Relaxed structures from a DFT study of the ligand transfer F* + AlCl(CH3)2 → CH3* + AlFCl(CH3), which hands CH3 to a top Al atom (originally bonded to 2 O and 2 F) on fluorinated α-Al2O3(0001), with 10.2 F per nm²

They can include metastable forms and reference structures, such as a clean host or a free molecule. Learned potentials proposed many of the starting structures, and made any amorphous part.

A slab (Al57C2ClF28H6O70), relaxed in r2SCAN+rVV10 with the first 42 atoms held:
164
Lattice="12.5758 0 0 -6.2879 10.891 0 0 0 27.5" pbc="T T F"
F 8.126 1.446 6.001
F 3.639 3.002 6.001
F -0.848 4.56 6
F 7.23 6.113 6.001
F 2.74 7.672 6
F -1.755 9.225 6
F 6.331 10.783 6
Al 0.031 0.167 7.603
Al 8.114 1.724 7.604
Al 3.624 3.28 7.603
Al -0.867 4.836 7.604
Al 7.217 6.391 7.604
Al 2.726 7.947 7.604
Al -1.766 9.503 7.603
F 8.436 0.029 8.319
F 3.944 1.584 8.319
F -0.547 3.14 8.318
F 7.538 4.697 8.318
F 3.046 6.253 8.318
F -1.445 7.808 8.318
F 6.639 9.364 8.318
O 11.106 0.622 8.385
O 1.325 1.072 8.357
O 6.614 2.178 8.385
O 9.409 2.628 8.357
O 2.123 3.734 8.385
O 4.918 4.184 8.357
O -2.368 5.29 8.385
O 0.427 5.74 8.357
O 5.716 6.846 8.385
O -4.065 7.295 8.357
O 1.225 8.402 8.385
O 4.02 8.852 8.357
O -3.267 9.957 8.384
O -0.472 10.407 8.357
Al 5.508 1.033 9.221
Al 1.017 2.589 9.221
Al 9.102 4.145 9.221
Al 4.61 5.701 9.221
Al 0.118 7.257 9.221
Al -4.372 8.813 9.221
Al 3.712 10.369 9.221
Al 2.663 0.47 9.542
Al 10.747 2.025 9.541
Al 6.255 3.581 9.544
Al 1.765 5.138 9.542
Al -2.727 6.694 9.542
Al 5.358 8.25 9.543
Al 0.864 9.805 9.544
O 4.289 0.111 10.468
O 6.813 0.525 10.487
O 9.609 0.9 10.466
O -0.205 1.669 10.46
O 2.323 2.085 10.484
O 5.118 2.456 10.469
O 7.881 3.222 10.468
O 10.405 3.638 10.488
O 0.628 4.014 10.466
O 3.392 4.778 10.47
O 5.915 5.194 10.491
O 8.713 5.567 10.468
O -1.1 6.333 10.469
O 1.424 6.749 10.489
O 4.222 7.123 10.469
O 6.986 7.886 10.468
O -3.066 8.301 10.487
O -0.272 8.678 10.47
O 2.491 9.445 10.469
O 5.015 9.863 10.484
O -4.761 10.234 10.463
Al 0.016 0.012 11.29
Al 8.097 1.564 11.292
Al 3.607 3.12 11.298
Al -0.883 4.677 11.294
Al 7.204 6.233 11.297
Al 2.711 7.79 11.295
Al -1.786 9.346 11.3
Al 5.367 1.028 11.826
Al 0.886 2.588 11.815
Al 8.97 4.142 11.82
Al 4.481 5.698 11.821
Al -0.015 7.254 11.821
Al -4.506 8.811 11.825
Al 3.581 10.365 11.819
O 11.151 0.515 12.628
O 1.097 0.941 12.626
O 6.659 2.069 12.629
O 9.186 2.484 12.648
O -0.624 3.253 12.647
O 2.171 3.629 12.629
O -2.319 5.182 12.629
O 5.766 6.741 12.637
O 1.272 8.292 12.631
O 6.548 9.474 12.626
O -3.208 9.843 12.619
O 8.357 0.138 12.652
O 3.857 1.689 12.66
O 4.697 4.041 12.653
O 7.458 4.809 12.651
O 0.206 5.598 12.653
O 2.97 6.363 12.654
O 8.291 7.154 12.66
O -1.523 7.915 12.662
O 3.797 8.709 12.651
O -0.692 10.263 12.652
Al 2.701 0.55 13.603
Al 10.818 2.121 13.569
Al 6.322 3.684 13.576
Al 1.834 5.237 13.578
Al -2.658 6.792 13.586
Al 5.434 8.361 13.577
Al 0.93 9.904 13.577
Al 12.478 0.003 13.884
Al 7.966 1.559 13.884
Al 3.474 3.11 13.89
Al -1.012 4.669 13.886
Al 7.071 6.238 13.894
Al 2.582 7.786 13.889
Al -1.924 9.342 13.895
O 6.864 0.419 14.736
O 2.366 1.983 14.741
O 10.457 3.526 14.725
O 5.966 5.092 14.739
O 1.474 6.644 14.738
O 5.069 9.76 14.732
F -4.816 10.375 14.672
F 9.528 1.011 14.814
O -0.426 1.519 14.756
F 5.042 2.569 14.816
O 7.656 3.073 14.757
F 0.548 4.121 14.816
O 3.173 4.632 14.763
F 8.643 5.654 14.797
O -1.32 6.18 14.767
F 4.146 7.239 14.809
O 6.773 7.766 14.771
O -3.012 8.198 14.762
F -0.347 8.79 14.811
O 2.271 9.3 14.764
O -2.214 10.857 14.767
Al 5.363 0.873 15.511
Al 0.862 2.422 15.513
Al 8.958 3.961 15.51
Al 4.462 5.546 15.511
Al -0.029 7.096 15.509
Al 3.567 10.21 15.506
Al -4.479 8.482 15.687
F -4.469 9.741 16.925
F 5.345 1.109 17.126
F 0.843 2.651 17.129
F 8.97 4.101 17.133
F 4.446 5.829 17.117
F -0.062 7.357 17.12
F 3.571 10.435 17.122
Cl 8.197 7.064 17.453
H -1.707 8.924 18.434
Al -4.25 9.08 18.657
H 5.792 9.115 18.975
C -2.407 9.388 19.134
H -2.179 10.458 19.162
C 6.662 9.371 19.585
H 6.554 10.42 19.875
H -2.173 8.987 20.124
H 6.597 8.781 20.502

A slab (Al57C2ClF28H6O70), relaxed in r2SCAN+rVV10 with the first 42 atoms held:
164
Lattice="12.5758 0 0 -6.2879 10.891 0 0 0 27.5" pbc="T T F"
F 8.126 1.446 6.001
F 3.639 3.002 6.001
F -0.848 4.56 6
F 7.23 6.113 6.001
F 2.74 7.672 6
F -1.755 9.225 6
F 6.331 10.783 6
Al 0.031 0.167 7.603
Al 8.114 1.724 7.604
Al 3.624 3.28 7.603
Al -0.867 4.836 7.604
Al 7.217 6.391 7.604
Al 2.726 7.947 7.604
Al -1.766 9.503 7.603
F 8.436 0.029 8.319
F 3.944 1.584 8.319
F -0.547 3.14 8.318
F 7.538 4.697 8.318
F 3.046 6.253 8.318
F -1.445 7.808 8.318
F 6.639 9.364 8.318
O 11.106 0.622 8.385
O 1.325 1.072 8.357
O 6.614 2.178 8.385
O 9.409 2.628 8.357
O 2.123 3.734 8.385
O 4.918 4.184 8.357
O -2.368 5.29 8.385
O 0.427 5.74 8.357
O 5.716 6.846 8.385
O -4.065 7.295 8.357
O 1.225 8.402 8.385
O 4.02 8.852 8.357
O -3.267 9.957 8.384
O -0.472 10.407 8.357
Al 5.508 1.033 9.221
Al 1.017 2.589 9.221
Al 9.102 4.145 9.221
Al 4.61 5.701 9.221
Al 0.118 7.257 9.221
Al -4.372 8.813 9.221
Al 3.712 10.369 9.221
Al 2.664 0.471 9.542
Al 10.746 2.025 9.544
Al 6.256 3.581 9.542
Al 1.765 5.138 9.54
Al -2.728 6.693 9.543
Al 5.358 8.25 9.542
Al 0.866 9.806 9.542
O 4.291 0.107 10.468
O 6.814 0.522 10.487
O 9.608 0.9 10.471
O -0.203 1.665 10.469
O 2.32 2.083 10.485
O 5.119 2.454 10.463
O 7.884 3.223 10.466
O 10.407 3.637 10.487
O 0.627 4.012 10.466
O 3.388 4.782 10.461
O 5.917 5.196 10.484
O 8.712 5.568 10.469
O -1.101 6.334 10.468
O 1.423 6.75 10.488
O 4.221 7.126 10.467
O 6.985 7.89 10.469
O -3.068 8.306 10.49
O -0.27 8.679 10.468
O 2.493 9.446 10.47
O 5.017 9.862 10.49
O -4.761 10.235 10.469
Al 0.016 0.01 11.296
Al 8.094 1.568 11.299
Al 3.609 3.125 11.291
Al -0.884 4.676 11.291
Al 7.201 6.231 11.296
Al 2.709 7.79 11.294
Al -1.78 9.345 11.296
Al 5.377 1.032 11.825
Al 0.888 2.585 11.82
Al 8.962 4.14 11.824
Al 4.479 5.7 11.815
Al -0.012 7.254 11.82
Al -4.504 8.81 11.821
Al 3.577 10.367 11.823
O 11.153 0.514 12.634
O 3.857 1.691 12.631
O 6.676 2.067 12.613
O 2.172 3.624 12.628
O 4.691 4.053 12.625
O -2.323 5.18 12.627
O 0.205 5.595 12.648
O 2.969 6.366 12.648
O 5.763 6.742 12.629
O -1.526 7.919 12.65
O 1.272 8.296 12.63
O -3.218 9.851 12.636
O 8.356 0.137 12.664
O 1.103 0.929 12.653
O 9.19 2.485 12.653
O -0.625 3.249 12.652
O 7.451 4.802 12.658
O 8.289 7.152 12.651
O 3.798 8.71 12.655
O 6.562 9.475 12.655
O -0.694 10.265 12.66
Al 2.74 0.577 13.579
Al 10.812 2.126 13.579
Al 6.297 3.664 13.598
Al 1.838 5.231 13.57
Al -2.661 6.792 13.574
Al 5.425 8.35 13.579
Al 0.93 9.908 13.588
Al 12.462 0.007 13.891
Al 7.957 1.567 13.894
Al 3.501 3.112 13.886
Al -1.013 4.671 13.883
Al 7.067 6.224 13.888
Al 2.578 7.784 13.887
Al -1.914 9.342 13.892
O 2.379 1.978 14.731
F 5.087 2.598 14.667
O 10.459 3.533 14.736
O 5.961 5.096 14.739
O 1.475 6.637 14.726
O -3.019 8.197 14.736
O 5.064 9.756 14.738
O 6.853 0.436 14.757
F 9.532 1.011 14.815
O -0.42 1.522 14.766
O 7.669 3.08 14.767
F 0.55 4.124 14.808
O 3.17 4.628 14.756
F 8.636 5.682 14.813
O -1.325 6.184 14.756
F 4.14 7.233 14.817
O 6.764 7.744 14.764
F -0.341 8.766 14.797
O 2.267 9.297 14.767
F -4.841 10.348 14.813
O -2.219 10.858 14.779
Al 0.879 2.434 15.504
Al 8.957 3.99 15.508
Al 4.458 5.533 15.513
Al -0.025 7.073 15.51
Al -4.52 8.654 15.508
Al 3.56 10.208 15.512
Al 5.38 0.705 15.686
F 4.934 1.89 16.92
F 0.887 2.69 17.116
F 8.928 4.221 17.123
F 4.441 5.756 17.129
F -0.015 7.217 17.133
F -4.526 8.928 17.118
F 3.529 10.453 17.124
Cl -0.554 10.227 17.456
H 2.566 0.186 18.362
Al 4.901 1.183 18.648
C 3.054 0.847 19.084
H 2.476 1.775 19.117
H 7.279 2.029 19.057
C 6.344 2.013 19.621
H 6.1 3.049 19.872
H 2.952 0.371 20.063
H 6.546 1.499 20.565

A slab (Al57C2ClF28H6O70), relaxed in r2SCAN+rVV10 with the first 42 atoms held:
164
Lattice="12.5758 0 0 -6.2879 10.891 0 0 0 27.5" pbc="T T F"
F 8.126 1.446 6.001
F 3.639 3.002 6.001
F -0.848 4.56 6
F 7.23 6.113 6.001
F 2.74 7.672 6
F -1.755 9.225 6
F 6.331 10.783 6
Al 0.031 0.167 7.603
Al 8.114 1.724 7.604
Al 3.624 3.28 7.603
Al -0.867 4.836 7.604
Al 7.217 6.391 7.604
Al 2.726 7.947 7.604
Al -1.766 9.503 7.603
F 8.436 0.029 8.319
F 3.944 1.584 8.319
F -0.547 3.14 8.318
F 7.538 4.697 8.318
F 3.046 6.253 8.318
F -1.445 7.808 8.318
F 6.639 9.364 8.318
O 11.106 0.622 8.385
O 1.325 1.072 8.357
O 6.614 2.178 8.385
O 9.409 2.628 8.357
O 2.123 3.734 8.385
O 4.918 4.184 8.357
O -2.368 5.29 8.385
O 0.427 5.74 8.357
O 5.716 6.846 8.385
O -4.065 7.295 8.357
O 1.225 8.402 8.385
O 4.02 8.852 8.357
O -3.267 9.957 8.384
O -0.472 10.407 8.357
Al 5.508 1.033 9.221
Al 1.017 2.589 9.221
Al 9.102 4.145 9.221
Al 4.61 5.701 9.221
Al 0.118 7.257 9.221
Al -4.372 8.813 9.221
Al 3.712 10.369 9.221
Al 2.664 0.47 9.541
Al 10.748 2.028 9.541
Al 6.257 3.584 9.543
Al 1.76 5.136 9.546
Al -2.727 6.693 9.544
Al 5.358 8.249 9.539
Al 0.865 9.803 9.542
O 4.291 0.111 10.472
O 6.812 0.527 10.488
O 9.613 0.9 10.464
O -0.202 1.667 10.47
O 2.324 2.081 10.489
O 5.119 2.456 10.471
O 7.883 3.217 10.468
O 10.407 3.634 10.491
O 0.622 4.009 10.475
O 3.39 4.775 10.471
O 5.914 5.195 10.486
O 8.714 5.566 10.463
O -1.102 6.333 10.472
O 1.423 6.746 10.485
O 4.22 7.122 10.465
O 6.98 7.897 10.455
O -3.064 8.313 10.482
O -0.271 8.68 10.47
O 2.492 9.445 10.465
O 5.016 9.862 10.486
O -4.759 10.24 10.467
Al 0.015 0.01 11.292
Al 8.105 1.563 11.285
Al 3.606 3.122 11.293
Al -0.892 4.679 11.319
Al 7.206 6.243 11.294
Al 2.707 7.785 11.287
Al -1.781 9.341 11.299
Al 5.378 1.032 11.816
Al 0.874 2.588 11.824
Al 8.971 4.144 11.828
Al 4.483 5.696 11.821
Al -0.029 7.244 11.828
Al -4.499 8.817 11.813
Al 3.586 10.362 11.815
O 8.357 0.138 12.634
O 11.158 0.514 12.625
O 6.658 2.071 12.639
O 2.166 3.622 12.632
O 7.452 4.81 12.624
O -2.312 5.167 12.632
O 2.966 6.356 12.65
O 5.764 6.737 12.629
O 8.282 7.18 12.612
O 1.27 8.285 12.62
O 3.797 8.704 12.642
O 6.564 9.479 12.64
O -3.213 9.862 12.637
O 1.104 0.934 12.652
O 3.873 1.691 12.67
O 9.187 2.481 12.657
O -0.634 3.243 12.68
O 4.697 4.035 12.657
O 0.201 5.591 12.656
O -1.536 7.914 12.662
O -0.692 10.269 12.658
Al 2.721 0.568 13.583
Al 10.811 2.112 13.599
Al 6.351 3.704 13.571
Al 1.815 5.236 13.575
Al -2.7 6.774 13.621
Al 5.434 8.344 13.562
Al 0.945 9.894 13.553
Al 7.986 1.57 13.872
Al 3.47 3.124 13.883
Al -1.063 4.655 13.934
Al 7.099 6.232 13.895
Al 2.579 7.774 13.878
Al -1.91 9.333 13.891
Al 6.178 10.89 13.882
F 8.664 5.785 14.645
O 6.895 0.41 14.724
O 2.375 1.975 14.743
O 5.963 5.091 14.729
O 1.473 6.641 14.734
O -3.016 8.226 14.748
O 2.267 9.29 14.742
O 5.075 9.745 14.715
F 9.559 0.949 14.768
O -0.419 1.502 14.774
O 7.655 3.072 14.772
O 10.428 3.491 14.8
F 0.537 4.113 14.829
O 3.163 4.632 14.761
O -1.312 6.191 14.774
F 4.14 7.239 14.803
O 6.759 7.752 14.757
F -0.342 8.798 14.803
F -4.825 10.35 14.793
O -2.203 10.858 14.798
F 5.022 2.565 14.864
Al 5.399 0.893 15.424
Al 0.867 2.423 15.513
Al 4.46 5.552 15.494
Al -0.026 7.102 15.512
Al -4.524 8.639 15.523
Al 3.577 10.152 15.508
Al 8.964 3.708 15.801
F 8.858 4.919 16.917
F 5.67 1.208 17.078
F 0.872 2.647 17.13
F 4.415 5.798 17.106
F -0.018 7.418 17.113
F -4.543 8.973 17.119
F 3.601 10.147 17.139
Cl 8.875 2.032 17.375
H 6.351 4.293 17.922
Al 6.831 1.839 18.471
C 6.185 3.628 18.773
H 5.119 3.665 19.011
H 1.149 10.311 18.972
C 7.047 0.26 19.553
H 6.718 4.083 19.613
H -0.186 10.831 20
H 7.751 0.43 20.372

A slab (Al56CF27H3O70), relaxed in r2SCAN+rVV10 with the first 42 atoms held:
157
Lattice="12.5758 0 0 -6.2879 10.891 0 0 0 27.5" pbc="T T F"
F 8.126 1.446 6.001
F 3.639 3.002 6.001
F -0.848 4.56 6
F 7.23 6.113 6.001
F 2.74 7.672 6
F -1.755 9.225 6
F 6.331 10.783 6
Al 0.031 0.167 7.603
Al 8.114 1.724 7.604
Al 3.624 3.28 7.603
Al -0.867 4.836 7.604
Al 7.217 6.391 7.604
Al 2.726 7.947 7.604
Al -1.766 9.503 7.603
F 8.436 0.029 8.319
F 3.944 1.584 8.319
F -0.547 3.14 8.318
F 7.538 4.697 8.318
F 3.046 6.253 8.318
F -1.445 7.808 8.318
F 6.639 9.364 8.318
O 11.106 0.622 8.385
O 1.325 1.072 8.357
O 6.614 2.178 8.385
O 9.409 2.628 8.357
O 2.123 3.734 8.385
O 4.918 4.184 8.357
O -2.368 5.29 8.385
O 0.427 5.74 8.357
O 5.716 6.846 8.385
O -4.065 7.295 8.357
O 1.225 8.402 8.385
O 4.02 8.852 8.357
O -3.267 9.957 8.384
O -0.472 10.407 8.357
Al 5.508 1.033 9.221
Al 1.017 2.589 9.221
Al 9.102 4.145 9.221
Al 4.61 5.701 9.221
Al 0.118 7.257 9.221
Al -4.372 8.813 9.221
Al 3.712 10.369 9.221
Al 2.663 0.47 9.542
Al 10.747 2.026 9.543
Al 6.255 3.581 9.543
Al 1.764 5.137 9.543
Al -2.727 6.693 9.543
Al 5.357 8.249 9.542
Al 0.866 9.805 9.542
O 4.289 0.11 10.466
O 6.814 0.525 10.486
O 9.61 0.9 10.467
O -0.203 1.666 10.468
O 2.321 2.082 10.487
O 5.118 2.456 10.466
O 7.882 3.223 10.467
O 10.406 3.637 10.488
O 0.627 4.012 10.467
O 3.39 4.779 10.467
O 5.915 5.194 10.488
O 8.712 5.567 10.468
O -1.101 6.333 10.468
O 1.423 6.749 10.489
O 4.221 7.124 10.468
O 6.984 7.889 10.469
O -3.068 8.304 10.487
O -0.271 8.678 10.466
O 2.493 9.445 10.468
O 5.017 9.861 10.488
O -4.763 10.235 10.466
Al 0.015 0.01 11.295
Al 8.098 1.566 11.296
Al 3.608 3.122 11.295
Al -0.884 4.677 11.295
Al 7.201 6.232 11.297
Al 2.709 7.79 11.295
Al -1.781 9.346 11.294
Al 5.375 1.03 11.823
Al 0.885 2.586 11.821
Al 8.966 4.141 11.822
Al 4.478 5.699 11.82
Al -0.014 7.254 11.82
Al -4.505 8.809 11.82
Al 3.579 10.366 11.82
O 11.153 0.515 12.629
O 3.863 1.698 12.644
O 6.663 2.072 12.623
O 9.186 2.486 12.65
O 2.169 3.627 12.629
O 4.694 4.045 12.646
O -2.323 5.182 12.63
O 5.763 6.739 12.631
O 1.272 8.294 12.629
O -3.22 9.849 12.626
O -0.695 10.262 12.643
O 8.357 0.139 12.65
O 1.103 0.929 12.65
O -0.627 3.251 12.652
O 7.455 4.806 12.656
O 0.203 5.597 12.651
O 2.967 6.364 12.653
O 8.288 7.153 12.651
O -1.524 7.918 12.651
O 3.798 8.709 12.651
O 6.56 9.474 12.652
Al 2.736 0.571 13.581
Al 10.809 2.126 13.578
Al 6.312 3.676 13.587
Al 1.831 5.236 13.577
Al -2.66 6.796 13.578
Al 5.424 8.35 13.579
Al 0.929 9.909 13.58
Al 12.459 0.008 13.888
Al 7.957 1.559 13.891
Al 3.482 3.116 13.89
Al -1.016 4.673 13.889
Al 7.069 6.228 13.891
Al 2.577 7.786 13.89
Al -1.912 9.347 13.888
O 6.853 0.418 14.729
O 2.369 1.978 14.733
O 10.453 3.533 14.736
O 5.96 5.092 14.738
O 1.468 6.644 14.734
O -3.02 8.201 14.733
O 5.063 9.757 14.735
F 9.533 1.015 14.801
O -0.426 1.522 14.763
F 5.048 2.583 14.782
O 7.66 3.076 14.763
F 0.547 4.123 14.811
O 3.166 4.633 14.76
F 8.633 5.679 14.813
O -1.323 6.188 14.764
F 4.141 7.235 14.813
O 6.764 7.746 14.765
F -0.348 8.791 14.803
O 2.271 9.299 14.763
F -4.841 10.35 14.803
O -2.216 10.861 14.754
Al 0.869 2.428 15.512
Al 8.951 3.983 15.513
Al 4.457 5.539 15.513
Al -0.032 7.1 15.512
Al -4.519 8.659 15.511
Al 3.561 10.213 15.511
Al 5.363 0.854 15.591
F 0.873 2.676 17.122
F 8.92 4.221 17.124
F 4.436 5.771 17.126
F -0.049 7.38 17.117
F -4.523 8.945 17.115
F 3.533 10.492 17.116
C 5.339 1.152 17.479
H 4.4 1.604 17.808
H 6.151 1.811 17.799
H 5.451 0.216 18.033
